Relaxed structures: PtSc on amorphous Al2O3

The learned potential PET-MAD made the oxide and the electrode by melting and quenching. DFT then relaxed the atoms toward forces of 0.1 eV/Å.

A periodic stack of oxide and electrode (Al58O87Pt31Sc30), relaxed in r2SCAN:
206
Lattice="10.5 0 0 0 10.5 0 0 0 26.4179" pbc="T T T"
O 10.058 10.15 0.04
Al 10.022 3.326 0.4
O 7.617 8.475 0.357
O 7.055 5.871 0.871
Al 0.091 6.411 0.883
O 9.127 1.89 1.064
O 1.318 3.215 1.101
O 1.803 6.393 1.055
O 4.073 4.618 1.204
O 4.41 1.676 1.283
O 6.568 3.352 1.304
Al 7.339 1.749 1.391
O 9.892 4.862 1.439
O 2.411 9.428 1.409
O 6.649 0.146 1.614
Al 4.906 10.321 1.603
Al 9.909 0.382 1.668
Al 4.934 3.201 1.986
O 10.486 7.849 1.975
Al 7.249 9.013 2.048
Al 2.864 5.526 2.139
O 5.503 8.502 2.109
O 0.89 0.991 2.282
Al 1.776 8.058 2.321
Al 7.044 5.91 2.671
O 8.839 9.845 2.766
Al 2.347 0.139 2.936
Al 1.417 2.773 2.861
O 3.119 7.091 2.991
O 7.798 7.499 2.958
O 7.702 1.892 3.207
Al 9.628 4.616 3.2
O 4.121 10.342 3.217
O 2.26 4.487 3.437
O 7.91 4.564 3.414
Al 4.754 7.555 3.426
Al 9.453 7.824 3.44
O 5.502 5.938 3.486
O 5.366 3.279 3.687
O 2.518 1.76 3.801
O 10.424 3.173 3.825
O 10.045 6.14 3.85
O 1.53 9.256 3.76
Al 8.182 0.556 4.272
Al 7.178 3.18 4.373
Al 4.997 10.158 4.773
O 6.689 10.425 4.819
O 9.918 0.443 4.897
Al 4.955 4.576 4.888
O 4.894 8.386 4.979
O 9.901 8.189 5.144
Al 0.513 9.549 5.183
Al 10.105 2.17 5.329
Al 2.459 5.045 5.276
Al 2.853 2.003 5.495
O 8.329 2.277 5.608
O 3.981 5.973 5.55
Al 10.11 6.396 5.647
O 3.503 3.611 5.658
O 6.453 4.22 5.718
O 3.799 0.5 5.856
O 1.148 5.77 6.02
O 1.173 2.216 6.177
O 8.75 5.724 6.371
Al 4.752 7.328 6.442
O 1.462 9.599 6.629
Al 7.244 5.198 6.991
O 6.215 6.713 7.217
Al 3.165 10.046 7.278
O 3.851 8.395 7.501
Sc 7.593 1.768 8.035
Sc 1.043 2.306 8.257
Sc 0.62 9.192 8.474
Pt 5.196 0.469 9.001
Pt 9.4 3.597 8.998
Pt 6.784 4.162 9.266
Sc 6.776 6.869 9.267
Sc 4.229 3.027 9.369
Pt 2.414 0.398 9.497
Pt 9.776 0.656 9.618
Sc 3.757 8.422 9.62
Pt 1.84 4.167 9.983
Pt 4.247 5.756 10.009
Pt 1.577 6.974 9.953
Pt 9.235 8.045 10.084
Sc 7.339 10.037 10.436
Sc 10.016 5.492 10.718
Pt 6.038 2.09 11.123
Sc 8.5 2.568 11.221
Sc 1.151 1.923 11.508
Pt 5.697 7.752 11.569
Sc 0.833 9.071 11.647
Sc 4.017 0.535 11.859
Sc 6.075 4.913 11.947
Pt 3.64 3.353 12.01
Sc 2.872 6.117 12.348
Pt 9.319 0.325 12.642
Sc 8.241 7.677 12.629
Pt 3.329 8.662 12.708
Pt 0.961 4.229 12.89
Pt 8.687 4.651 12.939
Pt 6.588 10.154 12.976
Pt 1.542 0.251 13.593
Sc 6.105 2.216 13.857
Pt 10.232 8.643 14.246
Sc 9.785 2.377 14.303
Pt 4.778 4.773 14.255
Sc 2.813 2.489 14.403
Sc 5.5 7.986 14.373
Pt 4.313 0.113 14.573
Sc 10.362 5.97 14.797
Pt 2.435 5.656 15.071
Sc 7.264 4.882 15.177
Sc 2.234 8.374 15.236
Sc 8.123 10.116 15.235
Pt 7.979 7.375 15.462
Pt 0.887 3.547 16.017
Pt 7.772 2.15 16.187
Pt 2.512 0.752 16.633
Pt 5.401 3.564 16.696
Pt 0.213 9.863 16.668
Sc 4.346 6.239 16.788
Sc 5.269 0.927 16.875
Pt 4.487 8.896 16.856
Pt 9.157 4.983 17.137
Sc 10.116 1.875 17.611
Sc 2.951 3.15 17.583
Pt 1.553 6.074 17.681
Sc 9.61 7.68 17.703
Sc 2.209 8.531 18.516
Sc 7.332 3.671 18.659
Al 10.433 4.923 19.181
Al 3.068 5.242 19.397
Al 5.29 8.856 19.5
O 2.883 3.439 19.593
O 8.257 2.034 19.732
O 3.75 7.958 19.652
O 9.31 8.049 19.803
O 6.922 9.816 19.774
O 0.17 3.294 19.935
O 6.335 7.323 19.99
O 6.651 4.437 20.237
Al 7.708 8.348 20.374
O 1.508 8.375 20.522
Al 7.197 0.858 20.604
Al 5.781 5.802 20.718
Al 1.768 2.841 20.802
O 10.214 5.751 20.831
O 0.747 1.204 20.916
O 4.012 5.588 20.872
Al 0.085 7.481 20.922
Al 9.634 1.986 20.951
Al 3.242 8.359 21.307
O 4.881 9.238 21.367
O 5.759 1.305 21.518
O 8.675 0.498 21.642
O 2.809 1.882 21.986
O 1.779 4.363 22.025
Al 1.675 0.552 22.222
Al 0.046 4.694 22.187
O 7.792 8.328 22.162
Al 4.481 2.107 22.414
O 9.834 3.071 22.386
O 2.637 9.634 22.437
O 6.183 5.917 22.511
Al 3.275 5.231 22.554
O 3 7.169 22.684
O 4.596 3.817 22.762
O 0.168 7.6 22.79
Al 5.278 10.053 22.915
Al 8.491 9.862 22.985
Al 6.618 7.468 23.209
Al 6.14 4.355 23.398
Al 1.49 8.672 23.416
O 7.358 3.095 23.499
O 9.681 5.208 23.649
O 0.631 10.412 23.556
O 6.923 10.412 23.568
O 5.215 8.379 23.787
O 4.646 1.035 23.873
Al 9.154 3.317 24.05
Al 9.414 6.939 24.091
Al 7.233 1.475 24.319
O 9.116 8.865 24.286
O 8.993 1.363 24.41
O 3.34 5.529 24.386
Al 3.806 7.335 24.43
O 7.535 6.864 24.598
Al 0.082 0.792 25.035
O 2.42 8.47 24.955
O 0.384 2.73 25.245
O 5.892 4.524 25.165
O 3.619 3.005 25.56
O 1.857 0.774 25.742
Al 4.712 1.459 25.748
O 8.669 3.868 25.746
Al 4.23 4.85 25.763
O 9.98 7.111 25.826
O 6.493 1.673 25.869
O 4.83 6.826 25.879
Al 2.015 2.514 26.037
Al 9.165 8.72 26.001
Al 6.561 7.148 26.132
Al 2.707 9.769 26.137
O 4.395 10.211 26.259
Al 7.127 4.33 26.394

A periodic stack of oxide and electrode (Al58O87Pt31Sc30), relaxed in r2SCAN:
206
Lattice="10.5 0 0 0 10.5 0 0 0 26.577" pbc="T T T"
O 6.511 8.432 0.039
Al 8.383 8.654 0.009
O 0.988 2.089 0.062
O 5.825 3.33 0.325
O 8.62 4.728 0.432
Al 2.471 5.91 0.369
O 5.866 5.795 0.504
Al 0.019 0.591 0.619
Al 5.368 1.684 0.683
O 3.149 4.139 0.665
O 3.609 1.326 0.766
Al 3.167 10.073 0.938
O 1.345 9.908 0.993
Al 2.424 2.615 1.091
Al 6.945 4.525 1.099
O 0.768 5.929 1.141
Al 0.757 7.905 1.239
Al 5.391 7.422 1.277
O 9.437 8.13 1.392
O 3.7 6.719 1.572
Al 9.788 5.239 1.721
O 4.63 9.36 1.694
O 9.844 1.276 2.133
O 5.845 1.351 2.329
O 7.668 9.681 2.425
O 6.37 7.471 2.737
Al 5.926 10.081 2.728
O 1.973 2.406 2.817
O 7.139 4.003 2.751
O 8.701 6.121 2.819
O 1.563 7.843 2.842
O 10.36 4.087 2.946
Al 8.176 7.893 2.871
Al 8.78 0.297 3.245
Al 0.206 2.386 3.249
Al 2.99 6.699 3.211
Al 6.399 2.6 3.623
O 2.441 5.065 3.596
O 10.096 9.777 3.923
O 7.664 1.377 4.076
Al 2.859 3.343 4.145
Al 7.942 5.02 4.092
O 4.688 3.119 4.201
O 5.524 9.566 4.324
Al 0.696 5.088 4.408
Al 0.751 8.465 4.356
O 4.111 7.307 4.496
Al 6.103 7.636 4.601
O 8.006 8.026 4.642
O 10.2 1.741 4.832
O 2.173 9.453 4.939
O 6.589 5.878 4.991
O 0.964 6.763 5.035
O 9.446 4.998 5.133
O 7.169 3.43 5.227
O 1.401 3.67 5.276
O 3.108 1.84 5.595
Al 3.32 8.304 5.696
Al 10.126 10.437 5.703
Al 4.677 2.531 5.945
Al 7.661 1.626 5.999
Al 5.574 9.996 6.027
O 8.384 10.403 6.023
Al 2.527 0.287 6.116
O 5.847 1.229 6.074
O 10.432 8.704 6.136
Al 0.551 2.468 6.283
Al 6.496 4.695 6.286
O 6.233 8.389 6.364
Al 8.095 8.607 6.397
O 0.932 0.753 6.697
O 3.923 9.76 6.68
Al 0.798 7.308 6.832
O 4.988 4.015 6.862
Al 9.455 4.908 6.87
O 2.514 7.621 7.076
O 10.15 3.388 7.492
O 7.79 4.963 7.487
O 0.146 5.92 7.616
Pt 7.316 0.743 8.802
Sc 4.322 4.534 8.762
Sc 3.521 8.441 8.766
Pt 8.772 8.732 8.82
Sc 8.233 3.128 8.962
Sc 7.619 6.409 9.143
Sc 0.849 4.448 9.157
Pt 2.794 2.688 9.669
Pt 0.758 9.599 9.685
Pt 2.492 6.328 10.046
Pt 5.176 6.823 10.198
Pt 3.21 10.414 10.439
Sc 5.412 1.738 10.478
Pt 6.339 4.348 10.617
Sc 6.563 9.086 10.588
Sc 9.157 0.426 10.666
Pt 9.225 4.904 10.797
Sc 10.276 7.522 10.901
Pt 0.14 2.561 11.087
Sc 3.644 4.525 11.753
Pt 7.502 6.746 11.878
Sc 3.441 8.105 12.073
Pt 1.048 5.474 12.212
Pt 2.737 2.112 12.344
Pt 7.005 0.554 12.431
Sc 1.2 10.398 12.353
Sc 7.975 3.195 12.488
Pt 8.91 8.999 12.718
Pt 5.338 2.789 13.147
Pt 5.092 6.338 13.099
Pt 4.361 10.434 13.065
Pt 9.444 1.159 13.544
Pt 1.052 7.921 13.464
Sc 0.674 3.281 13.625
Sc 9.308 6.25 13.894
Sc 6.366 8.634 13.96
Sc 2.723 5.931 14.665
Sc 7.008 1.461 14.977
Sc 3.564 1.946 15.037
Sc 6.118 4.656 14.953
Sc 2.633 9.375 15.008
Pt 8.832 3.61 15.058
Sc 9.93 9.586 15.14
Pt 0.977 1.275 15.579
Pt 4.834 7.31 15.773
Pt 8.12 7.558 16.013
Pt 5.06 10.191 15.981
Pt 1.128 4.101 16.158
Pt 0.773 7.191 16.219
Pt 3.941 3.938 16.863
Pt 7.755 10.224 16.877
Sc 9.341 5.321 17.076
Sc 9.305 1.918 17.302
Pt 7.015 3.834 17.337
Pt 1.493 10.004 17.638
Sc 6.397 6.566 17.741
Sc 3.664 8.655 17.831
Sc 5.788 1.372 17.917
Sc 1.855 2.321 18.025
Sc 9.712 8.57 17.974
Sc 2.11 5.609 18.177
O 3.402 7.001 18.908
Al 5.178 3.91 18.986
O 10.385 2.095 19.251
O 1.763 4.072 19.632
O 6.089 7.056 19.735
O 5.366 2.273 19.778
O 9.785 9.468 19.855
Al 1.192 9.281 20.024
O 4.304 4.876 20.271
Al 10.321 6.406 20.291
Al 4.441 6.698 20.29
Al 9.875 0.829 20.466
Al 0.289 3.352 20.67
O 8.845 7.191 20.909
O 1.169 7.605 20.941
Al 2.931 4.029 21.112
O 0.897 0.147 21.233
O 8.231 0.315 21.2
Al 7.108 6.959 21.189
Al 8.815 9.006 21.32
O 10.288 4.95 21.441
Al 5.344 1.948 21.488
O 3.874 7.902 21.463
O 9.579 2.338 21.607
O 1.628 2.934 21.743
O 5.286 0.225 21.89
O 7.184 8.561 21.956
O 3.97 2.814 22.127
O 6.388 5.707 22.077
Al 8.168 1.685 22.343
O 6.755 2.768 22.351
Al 2.181 7.065 22.354
O 2.812 5.359 22.451
O 9.863 9.243 22.736
Al 3.995 9.299 22.671
Al 6.586 9.944 22.776
O 2.793 0.13 22.948
Al 2.507 1.929 22.891
Al 0.88 10.336 23.045
Al 6.647 4.428 23.159
Al 10.065 5.171 23.197
O 0.453 6.696 23.425
O 2.908 8.072 23.613
O 7.668 0.547 23.703
O 0.804 1.443 23.787
O 8.328 4.779 23.828
Al 3.529 4.619 23.917
O 5.409 9.253 23.914
Al 10.143 8.15 24.086
O 2.67 3.097 24.36
O 5.282 4.363 24.364
O 0.867 9.357 24.627
O 0.079 4.173 24.687
Al 1.036 2.703 24.933
Al 2.344 8.604 25.144
O 8.915 7.807 25.204
Al 7.848 0.917 25.426
Al 8.921 4.083 25.364
O 3.413 5.648 25.394
O 8.479 2.467 25.515
Al 5.434 9.488 25.64
O 3.671 9.49 25.908
O 6.164 0.604 26.069
Al 4.758 4.655 26.179
O 1.83 7.564 26.422
O 8.999 10.404 26.381

A periodic stack of oxide and electrode (Al58O87Pt31Sc30), relaxed in r2SCAN:
206
Lattice="10.5 0 0 0 10.5 0 0 0 26.7849" pbc="T T T"
O 7.23 4.075 0.115
O 0.049 7.289 0.104
Al 6.18 8.562 0.224
O 6.179 10.279 0.261
Al 5.537 4.102 0.357
O 0.751 1.608 0.636
O 7.918 8.134 0.65
Al 1.005 3.382 0.844
Al 2.809 5.36 0.896
Al 6.052 1.291 1.004
O 4.703 8.108 1.049
O 0.765 9.474 1.226
Al 8.28 3.502 1.372
O 7.769 1.737 1.502
O 2.645 3.674 1.638
O 10.026 3.849 1.685
O 2.043 6.593 1.915
Al 0.641 7.751 1.877
Al 1.055 0.503 2.049
O 5.259 4.191 2.169
O 4.935 1.516 2.417
Al 8.11 7.782 2.4
O 9.634 6.865 2.585
O 6.53 6.993 2.648
Al 3.944 3.028 2.676
O 7.986 4.632 2.706
Al 4.89 7.779 2.735
Al 8.408 0.687 2.87
O 2.493 0.789 2.911
Al 6.403 5.248 3.049
O 10.186 0.769 3.146
Al 9.747 5.06 3.225
O 8.05 9.408 3.178
Al 4.063 0.297 3.41
O 4.027 6.485 3.586
O 1.021 4.997 3.755
Al 2.173 6.442 3.772
O 4.717 9.199 3.759
O 1.232 7.994 3.876
O 7.69 1.528 4.139
O 3.456 3.319 4.386
O 6.214 5.38 4.761
Al 0.146 0.857 4.901
Al 1.771 3.964 5.048
O 9.142 4.755 4.994
Al 8.071 9.144 5.037
O 4.466 0.751 5.057
O 0.506 2.578 5.081
O 8.085 7.441 5.196
Al 4.582 6.068 5.332
Al 0.744 8.795 5.404
O 9.702 9.802 5.365
O 2.67 5.808 5.491
Al 7.78 5.784 5.593
O 1.549 10.425 5.606
Al 7.184 1.463 5.749
Al 4.273 2.355 5.712
Al 4.978 9.528 5.755
O 6.78 10.119 5.847
Al 9.846 3.53 6.144
O 4.872 7.71 6.066
O 5.937 2.656 6.28
O 8.763 2.067 6.506
O 0.89 4.46 6.62
O 2.899 2.267 6.781
O 0.959 7.724 6.779
O 4.826 5.109 6.862
Al 2.41 0.51 7.113
Al 1.664 6.06 7.073
O 7.604 5.076 7.197
O 3.904 9.963 7.212
Al 6.11 4.019 7.558
Sc 4.702 6.852 7.994
Sc 9.086 1.203 8.328
Sc 2.289 3.228 8.546
Sc 1.071 8.371 8.837
Pt 1.073 0.601 9.198
Sc 8.039 5.572 9.19
Sc 4.315 10.072 9.248
Pt 2.559 6.07 9.394
Pt 4.793 2.248 9.507
Pt 10.251 3.29 9.495
Pt 6.929 0.299 9.618
Pt 6.435 8.08 9.553
Pt 7.401 3.001 9.85
Pt 5.478 5.077 9.867
Pt 10.38 6.314 9.957
Pt 9.31 9.168 10.182
Sc 2.658 1.492 11.229
Sc 4.366 7.254 11.235
Sc 9.21 1.433 11.308
Pt 3.624 3.963 11.437
Sc 1.071 4.414 11.541
Sc 6.985 9.32 11.838
Sc 5.881 1.922 11.875
Pt 8.927 4.301 11.884
Sc 0.821 9.588 12.048
Pt 4.357 9.965 12.056
Pt 1.724 6.999 12.174
Sc 9.38 7.087 12.266
Sc 6.449 5.165 12.409
Pt 0.459 2.113 13.167
Pt 8.252 0.275 13.626
Pt 6.15 7.611 13.611
Pt 3.894 5.65 13.67
Pt 2.598 0.413 13.911
Sc 2.948 3.09 13.927
Sc 8.352 2.886 14.236
Sc 3.434 8.229 14.178
Pt 5.616 3.287 14.286
Pt 8.297 5.681 14.376
Pt 0.651 8.344 14.471
Sc 5.563 0.399 14.583
Sc 0.576 5.664 14.626
Sc 0.024 0.339 15.283
Sc 8.629 8.146 15.447
Sc 5.78 5.89 15.743
Pt 0.561 3.042 15.857
Pt 6.158 8.511 16.218
Pt 3.513 4.079 16.348
Pt 2.697 6.557 16.346
Pt 2.373 9.603 16.359
Pt 7.948 0.19 16.494
Sc 2.767 1.637 16.706
Pt 7.96 4.318 16.707
Sc 5.859 2.766 16.916
Pt 5.055 0.315 17.153
Sc 9.193 2.187 17.575
Sc 0.786 7.998 17.605
Sc 4.148 8.19 17.703
Sc 1.2 4.751 17.83
Pt 9.276 6.429 17.827
Sc 7.611 8.999 18.562
Al 8.399 4.457 19.116
O 9.305 2.94 19.511
O 4.139 7.768 19.715
O 1.399 7.947 19.71
O 2.045 5.098 19.769
O 6.063 9.939 19.924
Al 2.693 6.737 19.97
Al 9.303 6.758 20.291
O 1.252 2.37 20.436
O 8.664 8.412 20.535
O 0.224 0.034 20.596
O 7.983 5.482 20.562
Al 4.617 9.222 20.635
O 3.098 10.268 20.609
Al 10.008 1.84 20.726
O 6.42 2.623 20.707
Al 1.536 9.381 20.671
Al 6.663 0.894 20.782
O 8.398 0.762 20.855
O 3.596 2.785 20.894
Al 2.103 3.832 20.941
Al 2.55 1.359 21.172
Al 9.245 9.819 21.345
Al 5.107 3.451 21.384
O 5.275 5.206 21.488
O 2.815 6.641 21.798
O 10.192 6.394 21.939
Al 7.022 5.423 22.002
O 5.857 0.507 22.35
O 4.737 8.552 22.268
O 10.032 2.413 22.41
O 1.29 8.849 22.356
Al 4.571 6.69 22.477
Al 1.248 7.09 22.568
O 2.096 3.929 22.732
O 1.915 1.07 22.787
O 6.451 6.79 22.935
O 9.534 10.004 23.081
O 5.064 3.219 23.217
O 8.131 4.642 23.153
Al 0.827 10.271 23.506
Al 5.964 1.741 23.615
Al 8.894 3.066 23.566
Al 5.239 9.676 23.646
Al 1.06 2.606 23.699
Al 9.703 5.65 23.673
Al 3.53 4.055 23.843
O 4.079 5.784 24.036
O 7.737 1.721 24.085
O 0.829 6.416 24.149
O 7.015 9.327 24.183
O 10.225 3.971 24.344
Al 7.138 7.53 24.333
Al 8.427 10.481 24.389
O 4.875 0.754 24.567
O 0.353 1.232 24.696
O 8.796 7.078 24.716
O 4.241 8.643 24.788
O 2.816 2.836 24.919
O 1.255 9.357 24.999
Al 4.365 6.804 25.557
Al 3.77 1.538 25.714
O 6.108 7.244 25.724
Al 2.83 9.061 25.747
O 9.324 9.906 25.832
Al 1.148 6.422 25.854
O 2.685 7.259 26.122
Al 0.637 0.209 26.163
Al 9.206 8.147 26.203
O 2.794 0.231 26.368
O 1.442 4.85 26.615
O 5.026 2.416 26.729
O 4.325 5.322 26.709

A periodic stack of oxide and electrode (Al58O87Pt31Sc30), relaxed in r2SCAN:
206
Lattice="10.5 0 0 0 10.5 0 0 0 27.1303" pbc="T T T"
O 7.484 9.64 0.057
O 4.003 2.726 0.242
Al 3.131 1.193 0.331
O 5.1 7.383 0.46
Al 1.51 5.391 0.611
Al 8.664 5.344 0.714
Al 3.899 8.725 0.735
Al 9.345 9.653 0.722
O 4.52 10.375 0.66
Al 5.595 3.099 0.876
O 8.045 3.637 0.948
O 0.718 9.645 0.921
O 9.322 0.869 1.038
Al 6.254 10.431 1.033
O 6.575 1.656 1.058
O 10.326 5.034 1.082
O 1.655 7.058 1.248
O 7.593 6.513 1.409
Al 0.657 0.876 1.594
Al 5.857 6.262 1.668
O 5.11 4.629 1.795
Al 8.327 2.057 1.907
O 2.465 1.219 2.119
O 9.062 8.628 2.081
O 1.943 4.453 2.163
O 3.457 8.753 2.464
O 6.287 9.423 2.548
O 10.235 2.45 2.658
Al 0.184 4.179 2.675
Al 3.566 4.608 2.841
Al 7.557 8.005 2.822
Al 2.283 7.464 2.863
O 6.127 6.948 3.272
O 0.193 0.023 3.388
O 7.584 1.666 3.406
O 3.572 6.297 3.354
Al 10.065 8.886 3.523
Al 4.738 9.47 3.53
Al 3.085 1.755 3.684
O 4.587 0.707 3.923
O 9.636 4.788 3.878
O 3.908 3.346 4
O 0.965 7.822 3.997
Al 10.436 1.514 4.276
O 8.568 8.217 4.306
Al 6.343 1.201 4.495
Al 4.906 6.782 4.522
O 1.599 2.262 4.624
O 4.615 8.454 4.966
O 1.751 5.44 5.239
O 5.149 5.413 5.546
O 9.369 1.281 5.634
O 6.034 2.554 5.568
Al 9.362 4.855 5.599
O 6.727 10.383 5.607
Al 0.983 6.933 5.669
Al 4.673 3.699 5.771
Al 1.706 3.787 5.771
Al 8.543 7.784 6.003
O 9.781 6.525 6.054
O 0 3.626 6.274
O 6.902 7.322 6.348
O 7.797 4.653 6.438
O 9.275 9.264 6.639
Al 8.093 0.184 6.714
O 3.171 3.47 6.679
Al 7.053 3.131 6.931
O 1.375 8.176 6.863
Sc 5.582 8.922 6.895
Al 10.126 2.104 7.147
Al 6.229 5.761 7.073
O 0.838 0.692 7.166
Al 0.314 9.496 7.531
O 8.191 1.943 7.601
O 5.598 3.94 7.566
Sc 3.702 4.364 8.61
Sc 2.261 7.774 8.763
Sc 2 0.933 8.865
Pt 4.856 6.913 8.858
Pt 6.968 9.802 9.021
Pt 1.09 5.506 9.068
Pt 4.138 9.682 9.122
Sc 8.903 1.047 9.517
Pt 0.427 2.99 9.461
Sc 5.479 1.382 9.997
Pt 0.362 9.61 10.071
Sc 7.068 7.172 10.226
Pt 9.668 7.012 10.436
Sc 8.967 4.187 10.866
Pt 4.968 4.869 10.929
Pt 3.217 2.39 11.076
Sc 2.099 4.914 11.324
Pt 5.731 9.458 11.429
Sc 2.816 10.076 11.542
Pt 1.59 7.643 11.739
Sc 0.402 1.618 11.785
Pt 7.686 1.718 11.775
Sc 4.249 7.298 12.134
Sc 8.626 9.558 12.1
Pt 7.259 5.535 12.382
Sc 5.165 1.19 13.007
Sc 9.938 6.503 13.008
Pt 10.459 3.865 13.188
Sc 4.766 4.519 13.521
Pt 1.377 0.058 13.875
Pt 2.101 5.439 13.914
Sc 7.762 3.447 13.955
Pt 6.558 9.217 13.998
Pt 3.948 9.559 13.993
Sc 2.35 2.603 14.161
Pt 9.693 1.504 14.41
Pt 9.659 8.929 14.392
Sc 7.371 6.923 14.622
Sc 1.824 8.052 14.581
Pt 4.416 6.855 14.887
Pt 4.963 2.425 15.235
Sc 7.447 0.625 15.421
Pt 6.16 4.885 15.829
Pt 10.205 6.389 15.919
Sc 10.157 3.551 16.15
Sc 2.842 0.218 16.287
Sc 2.459 5.436 16.513
Sc 5.589 8.716 16.667
Pt 8.298 8.694 16.717
Pt 10.323 0.439 16.874
Pt 2.266 2.787 16.985
Pt 7.601 2.941 17.137
Pt 2.863 8.137 17.142
Pt 5.583 0.812 17.419
Sc 7.891 6.032 17.465
Pt 4.755 6.192 17.755
Sc 0.294 8.405 17.768
Sc 4.841 3.479 17.983
Sc 8.039 0.386 18.444
Sc 0.881 1.602 18.94
O 8.579 5.425 19.226
Al 8.511 3.645 19.252
O 0.085 7.87 19.839
O 9.773 2.411 19.896
O 4.216 3.785 19.977
Al 4.445 5.615 20.074
Al 9.505 6.464 20.27
O 2.22 1.203 20.549
O 8.18 0.268 20.622
Al 3.198 2.699 20.863
O 7.719 3.398 20.926
O 0.075 5.266 20.934
O 8.175 7.534 20.958
O 5.91 5.708 21.109
Al 8.673 1.899 21.177
O 3.153 6.205 21.266
Al 0.788 8.404 21.347
O 2.432 9.033 21.442
Al 8.378 9.232 21.479
Al 3.106 0.179 21.749
Al 1.603 5.415 21.695
O 4.139 1.703 22.01
O 2.177 3.675 21.958
Al 6.786 4.462 22.034
Al 6.641 7.176 21.972
O 10.035 9.36 22.205
Al 3.3 7.662 22.354
O 5.041 7.947 22.38
O 1.034 7.048 22.491
O 7.133 8.987 22.689
O 9.004 1.864 22.921
O 7.371 5.876 23.053
O 6.254 3.354 23.224
O 3.813 10.093 23.285
Al 5.549 9.456 23.431
Al 5.067 2.155 23.457
Al 2.255 3.503 23.716
O 6.16 0.759 23.886
O 1.938 5.223 23.923
O 9.76 4.858 23.992
Al 10.045 9.2 23.988
Al 9.75 3.092 24.061
Al 0.422 6.296 24.086
O 2.923 7.726 24.113
Al 7.873 1.104 24.152
O 9.532 7.461 24.178
O 0.927 2.465 24.375
O 3.804 3.093 24.464
Al 8.318 6.118 24.511
O 0.956 9.959 24.687
O 8.608 10.061 24.651
Al 3.251 9.382 24.927
O 5.085 8.877 25.111
O 8.481 2.447 25.234
Al 2.762 6.291 25.219
O 4.537 5.859 25.323
Al 1.382 1.01 25.447
O 7.188 7.326 25.379
O 3.076 0.557 25.691
O 1.05 6.716 25.809
Al 5.473 7.28 25.765
Al 8.095 8.758 25.804
Al 4.2 4.053 25.978
O 8.365 5.179 26.089
Al 7.676 3.574 26.286
O 5.963 3.777 26.379
O 2.68 4.905 26.533
O 2.771 8.539 26.54
O 9.685 8.475 26.541
Al 1.003 8.205 26.981
O 1.292 1.568 27.111
